Relaxed structures from a DFT study of the threading mixed (a+c) dislocation in AlN (P63mc)

They can include metastable forms and reference structures, such as a clean host or a free molecule. Learned potentials proposed many of the starting structures, and made any amorphous part.

A clean dipole's atoms and cell (168 Al and 168 N atoms), relaxed in r2SCAN:
336
Lattice="18.6178 -18.925 2.1768 18.6136 18.925 -2.8043 0 0 4.9783" pbc="T T T"
N 21.24 10.347 -1.656
N 22.835 13.01 -1.685
N 15.055 10.371 -1.551
N 18.17 10.359 -1.527
Al 25.874 11.186 -1.502
N 13.566 13.122 -1.525
N 19.807 13.052 -1.475
N 16.717 13.071 -1.426
Al 24.331 8.578 -1.328
N 21.547 15.74 -1.327
Al 11.893 8.543 -1.155
Al 22.808 11.23 -1.159
N 18.501 15.765 -1.232
Al 22.862 5.922 -1.08
Al 21.263 8.572 -1.059
Al 13.55 5.829 -0.95
Al 15.045 8.558 -0.97
Al 13.482 11.283 -1.024
Al 19.736 11.253 -0.959
Al 19.808 5.885 -0.88
Al 18.175 8.566 -0.937
Al 16.628 11.258 -0.915
Al 21.378 13.932 -0.897
N 33.248 3.234 -0.809
Al 16.707 5.87 -0.84
Al 15.179 13.968 -0.813
Al 18.302 13.951 -0.786
Al 15.366 3.162 -0.662
Al 21.537 3.208 -0.728
Al 18.479 3.182 -0.642
Al 17.007 16.668 -0.553
Al 20.086 16.652 -0.581
N 30.25 3.34 -0.537
Al 20.401 0.482 -0.381
Al 23.486 0.543 -0.432
Al 34.76 2.259 -0.365
Al 31.733 2.306 -0.215
N 5.378 3.089 -0.115
N 28.88 5.998 -0.077
N 27.176 -3.003 0.017
Al 22.348 -2.209 -0.037
Al 13.118 -2.305 0.1
N 27.299 3.429 0.149
Al 25.533 -2.119 0.173
Al 28.823 2.439 0.217
N 27.369 8.597 0.173
N 29.001 -5.715 0.348
Al 24.169 -4.872 0.311
Al 3.732 2.209 0.277
N 8.558 3.004 0.329
Al 30.425 5.06 0.259
N 7.202 5.778 0.251
N 25.836 5.994 0.416
N 25.83 11.21 0.382
N 8.684 -3.429 0.464
Al 10.208 -2.439 0.532
Al 6.917 2.119 0.486
N 8.808 8.546 0.461
Al 11.811 -5.06 0.574
Al 5.552 4.872 0.624
Al 28.956 7.733 0.568
N 24.29 8.594 0.555
N 7.222 -5.994 0.731
Al 27.336 -4.755 0.67
N 10.384 5.715 0.66
N 22.769 11.254 0.731
N 30.85 -3.019 0.803
Al 27.42 5.131 0.776
N 22.836 5.915 0.804
N 11.917 8.543 0.761
N 21.241 8.578 0.833
Al 10.342 -7.733 0.883
Al 28.948 -7.575 0.884
N 34.015 -3.131 0.932
N 24.489 3.276 0.862
N 15.055 8.554 0.938
N 13.498 11.295 0.886
N 19.71 11.27 0.937
Al 8.719 4.755 0.983
N 13.567 5.803 0.964
N 19.807 5.874 1.015
Al 25.875 7.74 0.987
N 18.17 8.566 0.962
N 16.62 11.27 0.988
N 21.329 13.966 0.997
Al 8.806 -5.131 1.09
N 12.234 3.02 1.117
N 16.718 5.854 1.064
N 15.165 13.993 1.092
N 18.266 13.978 1.114
Al 30.611 -4.886 1.179
N 5.874 -3.276 1.176
N 32.833 -0.389 1.241
N 35.944 -0.44 1.227
N 15.399 3.131 1.245
N 21.548 3.185 1.163
Al 10.331 7.575 1.197
Al 24.331 10.347 1.161
N 29.721 -0.172 1.26
N 26.592 0.662 1.292
N 18.502 3.16 1.259
Al 24.411 5.07 1.298
Al 22.809 7.696 1.33
Al 11.893 10.382 1.334
N 16.947 16.701 1.349
N 20.019 16.694 1.317
Al 26.042 2.466 1.374
Al 21.263 10.353 1.43
Al 22.861 13.004 1.409
Al 29.534 -1.965 1.537
N 17.329 0.44 1.541
N 20.431 0.458 1.525
N 23.526 0.506 1.47
N 34.778 2.283 1.535
Al 11.995 4.886 1.492
Al 13.483 7.642 1.465
Al 19.736 7.673 1.53
Al 15.045 10.367 1.519
Al 13.549 13.097 1.538
Al 5.797 -5.069 1.612
Al 32.529 -2.212 1.59
N 7.976 -0.662 1.606
N 11.106 0.172 1.575
N 14.218 0.389 1.555
Al 21.378 4.993 1.592
Al 16.628 7.668 1.575
Al 18.175 10.359 1.552
Al 19.808 13.041 1.608
Al 16.706 13.055 1.648
Al 7.427 -2.466 1.688
N 31.742 2.353 1.676
Al 15.18 4.957 1.677
Al 18.302 4.974 1.704
N 16.164 -2.283 1.849
N 19.249 -2.266 1.818
N 1.815 -0.457 1.839
N 4.91 -0.506 1.784
Al 23.122 2.319 1.778
Al 18.478 15.744 1.847
Al 21.535 15.718 1.76
N 20.817 -15.756 1.919
N 17.698 -15.728 1.903
N 22.378 -2.236 1.869
Al 34.452 0.47 1.923
Al 10.92 1.965 1.851
Al 13.913 2.212 1.903
Al 17.008 2.257 1.937
Al 20.088 2.273 1.91
N 17.918 -4.98 2.044
N 13.127 -2.353 1.99
Al 31.374 0.558 1.997
N 19.476 -13.051 2.088
N 16.371 -13.029 2.14
N 21.037 -4.961 2.061
Al 4.507 -2.318 2.092
N 25.558 -2.102 2.066
N 28.787 2.518 2.069
N 30.408 5.085 2.14
N 22.633 -13.091 2.178
N 18.013 -10.358 2.188
N 21.142 -10.366 2.202
N 16.463 -7.676 2.217
N 19.571 -7.669 2.159
N 22.709 -7.644 2.245
N 14.838 -5.006 2.163
N 24.204 -4.893 2.223
Al 15.836 -0.47 2.237
Al 18.934 -0.447 2.216
Al 22.045 -0.409 2.212
Al 25.169 -0.265 2.206
Al 28.27 0.763 2.156
N 3.761 2.236 2.183
N 13.311 -12.985 2.346
N 14.921 -10.348 2.32
Al 12.759 -0.558 2.311
Al 33.311 3.198 2.278
Al 19.227 -16.68 2.403
N 24.292 -10.37 2.358
N 13.383 -7.7 2.422
N 10.172 -2.518 2.384
N 6.942 2.103 2.38
N 25.859 -7.588 2.473
N 11.793 -5.084 2.454
Al 17.743 -3.164 2.493
Al 20.853 -3.134 2.502
Al 9.655 -0.763 2.471
Al 6.554 0.266 2.52
Al 3.43 0.409 2.526
N 5.587 4.893 2.535
N 28.915 7.728 2.451
Al 17.91 -13.963 2.634
Al 21.019 -13.984 2.646
N 11.844 -10.335 2.595
N 27.435 -4.777 2.592
Al 14.696 -3.198 2.593
Al 24.039 -3.039 2.64
Al 30.337 3.292 2.563
Al 19.567 -11.265 2.746
Al 16.408 -5.876 2.734
Al 19.496 -5.856 2.674
N 27.362 5.118 2.651
Al 14.841 -13.939 2.759
Al 16.474 -11.259 2.81
Al 22.692 -11.287 2.825
Al 18.028 -8.564 2.778
Al 21.14 -8.554 2.784
N 10.302 -7.728 2.766
N 28.987 -7.568 2.803
Al 22.636 -5.812 2.755
Al 14.952 -8.574 2.917
Al 24.273 -8.538 2.933
Al 13.367 -5.92 2.948
Al 11.722 -3.292 2.878
N 8.818 4.778 2.904
N 25.83 7.716 2.871
Al 25.823 -11.328 3.047
Al 13.407 -11.234 3.023
Al 25.804 -5.737 3.002
N 8.747 -5.117 2.965
Al 5.422 3.04 2.953
Al 28.951 5.975 3.023
N 24.29 10.331 3.044
N 30.642 -4.851 3.089
N 10.369 7.568 3.115
Al 11.888 -8.581 3.199
Al 27.393 -8.534 3.21
Al 27.394 -2.967 3.185
N 25.919 2.358 3.218
N 24.352 5.024 3.184
N 22.769 7.672 3.22
N 11.917 10.382 3.25
Al 10.337 -5.974 3.338
N 29.268 -2.067 3.334
Al 27.44 3.398 3.281
Al 7.187 5.738 3.315
Al 27.417 8.582 3.269
Al 28.973 -5.735 3.41
N 12.025 4.851 3.402
N 13.498 7.63 3.376
N 19.71 7.656 3.427
N 5.738 -5.024 3.498
N 7.304 -2.358 3.532
N 32.447 -2.194 3.487
Al 8.776 2.967 3.497
N 21.329 4.959 3.487
Al 25.897 5.977 3.521
N 16.62 7.656 3.478
Al 8.776 8.534 3.522
Al 8.803 -8.582 3.584
Al 8.825 -3.398 3.596
N 10.652 2.067 3.648
N 15.166 4.932 3.582
N 18.267 4.947 3.604
N 23.036 2.264 3.662
Al 10.356 5.735 3.723
Al 7.283 -5.976 3.836
N 34.393 0.504 3.825
N 13.83 2.194 3.8
N 16.949 2.224 3.839
N 20.02 2.231 3.807
Al 30.787 -3.088 3.869
N 31.308 0.566 3.885
Al 33.983 -3.162 4.003
N 4.421 -2.264 3.977
N 28.286 0.801 4.02
Al 24.529 3.306 3.969
N 15.778 -0.504 4.139
N 18.875 -0.487 4.12
N 21.981 -0.46 4.115
N 25.102 -0.337 4.106
N 12.692 -0.566 4.199
Al 12.171 3.088 4.183
N 19.25 -16.659 4.308
Al 5.915 -3.306 4.283
N 9.671 -0.801 4.334
Al 35.918 -0.465 4.3
Al 32.811 -0.434 4.311
Al 29.671 -0.301 4.327
N 17.697 -3.197 4.392
N 20.816 -3.169 4.408
N 6.487 0.337 4.42
N 3.365 0.46 4.429
Al 26.499 0.789 4.398
N 17.918 -13.945 4.534
N 14.633 -3.234 4.484
N 21.037 -13.963 4.551
N 19.571 -11.255 4.649
N 16.37 -5.895 4.629
N 19.476 -5.874 4.577
N 23.995 -3.089 4.55
Al 11.055 0.302 4.641
Al 14.195 0.434 4.625
Al 17.302 0.465 4.614
Al 18.936 -18.477 4.707
N 14.839 -13.919 4.652
N 22.709 -11.281 4.734
N 16.463 -11.249 4.706
N 18.013 -8.567 4.677
N 21.142 -8.559 4.691
N 22.632 -5.833 4.667
Al 7.884 -0.789 4.713
N 14.921 -8.577 4.809
N 24.291 -8.554 4.847
N 13.31 -5.94 4.835
N 11.635 -3.34 4.755
N 13.384 -11.225 4.911
N 25.819 -5.778 4.917
Al 16.145 -2.259 4.928
Al 19.225 -2.245 4.892
Al 1.785 -0.481 4.911
Al 4.87 -0.543 4.86
Al 17.744 -15.761 4.983
Al 20.854 -15.79 4.992
N 25.859 -11.336 4.962
N 11.844 -8.589 5.084
N 27.426 -8.546 5.127
Al 17.909 -4.962 5.122
Al 21.018 -4.941 5.134
Al 19.497 -13.069 5.164
Al 22.637 -13.113 5.244
Al 16.408 -13.048 5.223
Al 19.567 -7.659 5.235
N 10.265 -5.998 5.216
Al 14.84 -4.986 5.247
Al 18.028 -10.36 5.267
Al 21.141 -10.37 5.273
Al 16.473 -7.666 5.299
Al 22.692 -7.638 5.314
Al 13.367 -13.005 5.437
Al 14.952 -10.351 5.407
Al 24.274 -10.386 5.423
N 8.755 -8.597 5.466
Al 13.407 -7.69 5.512
Al 25.823 -7.597 5.536
Al 11.888 -10.344 5.688
N 18.877 -18.438 6.61

A clean dipole's atoms and cell (168 Al and 168 N atoms), relaxed in r2SCAN:
336
Lattice="18.4893 -18.8211 1.9433 18.767 18.8211 -2.6051 0 0 4.9783" pbc="T T T"
N 22.94 11.619 -1.573
N 13.573 11.762 -1.54
N 19.861 11.643 -1.401
N 16.743 11.691 -1.388
Al 25.996 9.831 -1.335
Al 10.413 9.903 -1.275
N 21.547 14.288 -1.283
N 15.324 14.426 -1.253
N 18.479 14.344 -1.198
Al 24.49 7.19 -1.115
Al 24.517 12.481 -1.081
Al 22.932 9.84 -1.02
Al 13.535 9.916 -0.999
N 20.354 17.006 -0.954
Al 15.16 7.199 -0.879
Al 21.41 7.192 -0.893
Al 16.699 9.881 -0.851
Al 19.83 9.853 -0.858
N 17.3 17.05 -0.907
Al 23.058 4.537 -0.829
Al 18.304 7.195 -0.816
Al 21.437 12.493 -0.82
Al 15.181 12.593 -0.813
Al 16.883 4.517 -0.701
Al 19.991 4.517 -0.713
Al 18.335 12.535 -0.738
Al 24.847 1.909 -0.634
Al 34.602 0.933 -0.503
Al 15.643 1.811 -0.486
Al 18.716 1.822 -0.499
Al 21.786 1.833 -0.547
N 31.869 4.575 -0.469
Al 16.962 15.242 -0.528
Al 20.067 15.197 -0.549
Al 31.508 1.013 -0.408
Al 23.597 -0.849 -0.308
N 28.336 -1.489 -0.209
Al 18.882 17.922 -0.235
Al 6.393 0.731 -0.09
Al 33.422 3.638 -0.114
Al 3.449 0.833 0.048
Al 25.576 -3.52 0.086
N 8.179 1.484 0.145
N 28.916 4.629 0.136
N 7.229 4.304 0.227
Al 30.435 3.613 0.281
N 8.662 -4.621 0.432
N 30.516 -4.208 0.352
N 27.475 7.237 0.383
Al 27.321 -6.138 0.47
Al 5.492 3.504 0.481
N 8.88 7.071 0.496
N 25.948 9.856 0.548
Al 11.764 -6.288 0.568
Al 10.181 -3.604 0.581
Al 28.818 -3.264 0.64
N 10.437 9.911 0.643
N 10.434 4.223 0.748
Al 30.471 -6.087 0.85
N 26.078 4.537 0.777
Al 29.048 6.349 0.756
N 12.002 7.103 0.827
N 24.46 7.19 0.771
N 24.458 12.525 0.807
Al 7.264 6.126 0.879
N 13.555 9.91 0.916
N 22.9 9.855 0.871
Al 8.762 -6.345 1.05
Al 8.725 3.266 1.023
N 15.171 7.181 1.03
N 21.399 7.19 0.999
Al 27.528 8.985 0.961
N 19.819 9.862 1.038
N 5.822 -4.543 1.067
N 32.698 -1.644 1.103
Al 28.282 -0.16 1.08
N 27.94 1.817 1.096
N 13.731 4.427 1.108
N 23.044 4.531 1.057
N 18.31 7.187 1.083
N 16.705 9.879 1.052
N 21.407 12.528 1.072
N 15.197 12.593 1.092
N 24.788 1.917 1.242
N 16.898 4.497 1.202
N 20.001 4.503 1.183
Al 26.038 6.331 1.244
N 18.322 12.553 1.161
Al 32.286 -3.459 1.322
N 21.79 1.814 1.35
Al 27.644 3.683 1.268
Al 10.414 6.106 1.255
Al 24.468 8.963 1.332
N 20.031 15.236 1.349
N 7.738 -1.819 1.413
Al 8.107 0.153 1.43
N 34.665 0.967 1.395
N 31.706 1.234 1.443
N 15.657 1.786 1.415
N 18.735 1.805 1.401
Al 11.97 8.958 1.368
N 16.937 15.266 1.376
N 26.514 -0.564 1.469
N 12.547 1.66 1.458
Al 22.964 6.319 1.544
Al 22.964 11.613 1.516
Al 13.56 11.737 1.523
Al 7.39 -3.685 1.568
N 4.583 -1.926 1.551
N 17.515 -0.911 1.646
N 20.574 -0.905 1.615
N 23.621 -0.87 1.584
Al 24.607 3.704 1.642
Al 13.605 6.261 1.567
Al 15.118 8.999 1.581
Al 18.267 8.981 1.647
Al 21.382 8.971 1.565
N 14.466 -0.949 1.714
Al 12.193 3.481 1.708
Al 16.759 6.307 1.692
Al 19.88 6.303 1.682
Al 19.868 11.632 1.682
Al 16.737 11.668 1.686
N 18.846 17.962 1.663
N 19.289 -14.304 1.811
N 19.324 -3.621 1.839
N 11.502 -1.219 1.759
Al 34.333 -0.844 1.768
N 6.343 0.551 1.806
Al 15.366 3.597 1.831
Al 21.568 3.621 1.794
N 33.454 3.725 1.773
Al 21.555 14.273 1.806
Al 15.314 14.364 1.813
N 22.455 -14.361 1.863
N 16.188 -14.262 1.893
Al 4.349 -3.713 1.929
N 16.237 -3.626 1.904
N 22.448 -3.608 1.859
Al 31.432 -0.506 1.945
N 3.474 0.859 1.938
Al 26.326 1.189 1.948
Al 18.484 3.613 1.852
Al 18.467 14.314 1.88
Al 18.897 -17.933 2.035
N 21.037 -11.668 1.994
N 17.894 -11.631 2.009
N 19.512 -8.986 2.039
N 17.908 -6.311 2.01
N 21.035 -6.315 1.991
N 25.635 -3.507 1.986
Al 20.301 0.907 2.046
Al 23.355 0.946 1.987
N 24.224 -11.729 2.14
N 16.388 -8.975 2.129
N 22.665 -9 2.092
N 24.186 -6.268 2.102
N 13.194 -3.708 2.059
N 29.624 -0.172 2.124
Al 14.182 0.862 2.118
Al 17.237 0.9 2.077
N 30.382 3.652 2.14
Al 20.346 16.979 2.128
N 14.784 -11.611 2.181
N 14.819 -6.321 2.154
Al 25.245 -1.676 2.242
Al 33.236 1.938 2.158
Al 17.287 17.019 2.172
Al 20.819 -15.251 2.317
Al 17.714 -15.214 2.349
N 25.815 -8.953 2.289
Al 16.027 -1.817 2.348
Al 19.077 -1.808 2.291
Al 22.148 -1.791 2.276
Al 6.125 -1.202 2.265
Al 3.157 -0.956 2.309
Al 11.26 0.521 2.278
Al 30.077 1.763 2.292
N 13.297 -8.949 2.365
N 27.368 -6.112 2.389
N 10.126 -3.64 2.44
N 5.55 3.492 2.378
Al 19.443 -12.544 2.529
N 11.734 -11.579 2.524
N 11.735 -6.303 2.453
Al 17.8 -4.507 2.509
Al 20.905 -4.502 2.483
Al 13.031 -1.923 2.464
N 9.447 0.18 2.476
Al 22.582 -12.588 2.583
Al 16.344 -12.517 2.625
Al 21.074 -9.878 2.628
Al 19.477 -7.19 2.603
Al 22.618 -7.182 2.644
Al 14.749 -4.531 2.64
Al 24.073 -4.436 2.566
N 29.044 -3.261 2.585
Al 9.874 -1.754 2.61
Al 5.099 1.664 2.604
Al 31.946 4.517 2.619
N 28.995 6.331 2.635
Al 17.952 -9.86 2.653
Al 24.228 -9.901 2.749
N 10.235 -8.957 2.735
Al 16.38 -7.192 2.694
Al 2.021 1.782 2.66
Al 14.859 -9.848 2.824
Al 25.782 -7.105 2.831
N 30.523 -6.109 2.769
N 7.313 6.099 2.797
N 27.477 8.957 2.843
Al 13.281 -12.516 2.891
Al 13.309 -7.173 2.923
N 8.706 -6.325 2.929
Al 11.69 -4.501 2.909
Al 27.358 -4.242 2.902
Al 27.351 -9.899 3.009
N 8.959 3.267 2.968
N 8.892 8.907 2.983
Al 11.812 -9.834 3.146
N 27.525 3.597 3.119
N 25.978 6.288 3.131
Al 28.911 -7.061 3.152
N 32.29 -3.487 3.214
N 10.473 6.123 3.175
N 24.424 8.941 3.219
Al 10.287 -7.204 3.311
Al 7.278 4.232 3.298
Al 29.079 4.594 3.251
N 12.002 8.955 3.284
Al 30.565 -4.292 3.423
N 7.268 -3.596 3.42
Al 29.506 -1.466 3.393
N 22.927 6.283 3.435
Al 8.82 -4.592 3.547
N 24.568 3.62 3.527
N 13.629 6.26 3.474
Al 27.539 7.216 3.485
N 15.129 9.006 3.489
N 18.26 8.982 3.547
N 21.359 8.962 3.459
N 12.214 3.505 3.604
N 16.751 6.296 3.595
N 19.856 6.285 3.58
Al 8.858 7.061 3.556
N 34.288 -0.814 3.66
N 15.349 3.577 3.736
N 21.53 3.584 3.691
Al 7.25 -7.22 3.778
N 4.308 -3.629 3.816
N 31.301 -0.733 3.825
N 26.463 1.027 3.807
Al 9.353 1.471 3.751
N 18.454 3.587 3.754
Al 10.491 4.304 3.821
N 18.934 -17.909 3.932
N 20.27 0.872 3.946
N 23.352 0.902 3.887
Al 26.118 4.566 3.877
Al 11.993 7.123 3.888
N 14.146 0.837 4.013
N 17.202 0.867 3.976
N 33.108 1.928 4.03
N 25.155 -1.792 4.144
N 6.252 -1.035 4.128
N 17.741 -15.183 4.249
N 20.854 -15.223 4.223
Al 5.857 -4.575 4.165
N 15.965 -1.85 4.242
N 19.032 -1.841 4.188
N 22.104 -1.828 4.175
Al 32.722 -1.745 4.17
N 3.148 -0.908 4.208
N 11.147 0.755 4.161
Al 28.021 2.044 4.184
N 29.94 1.973 4.189
Al 13.724 4.479 4.172
N 12.905 -1.905 4.337
N 19.455 -12.52 4.428
N 17.762 -4.529 4.406
N 20.88 -4.523 4.386
N 22.61 -12.578 4.488
N 16.346 -12.482 4.517
N 21.08 -9.872 4.531
N 17.943 -9.845 4.549
N 19.463 -7.194 4.503
N 14.687 -4.544 4.528
N 24.05 -4.48 4.479
Al 7.807 -2.046 4.499
N 9.729 -1.96 4.505
Al 26.555 -0.749 4.547
N 5.001 1.784 4.502
Al 12.575 1.76 4.525
N 16.347 -7.195 4.587
N 22.617 -7.195 4.552
N 1.966 1.827 4.556
Al 17.464 -16.996 4.654
N 24.249 -9.912 4.663
N 14.832 -9.842 4.716
N 25.798 -7.132 4.748
Al 4.635 -1.925 4.653
Al 17.48 -0.894 4.725
Al 20.544 -0.888 4.694
N 13.257 -12.497 4.777
N 13.258 -7.19 4.813
N 11.611 -4.556 4.798
N 27.311 -4.312 4.809
Al 14.406 -0.919 4.794
Al 22.484 -14.41 4.931
Al 19.325 -14.332 4.89
Al 19.299 -3.603 4.914
Al 22.414 -3.586 4.929
Al 11.306 -1.002 4.89
Al 16.247 -14.279 4.981
N 11.766 -9.844 5.03
Al 16.216 -3.602 4.985
Al 21.043 -11.682 5.068
Al 17.919 -11.637 5.092
Al 19.513 -8.98 5.117
N 28.938 -7.072 5.07
Al 17.902 -6.295 5.09
Al 21.018 -6.3 5.066
Al 24.212 -11.754 5.202
Al 16.404 -8.967 5.213
Al 22.651 -9.002 5.162
N 10.216 -7.228 5.191
Al 14.823 -6.292 5.242
Al 24.156 -6.264 5.174
Al 13.167 -3.623 5.153
Al 14.828 -11.626 5.268
Al 25.789 -8.967 5.353
Al 13.332 -8.947 5.456
Al 11.804 -11.6 5.622
N 7.192 -7.242 5.656
Al 10.285 -8.969 5.831
N 17.397 -16.955 6.547
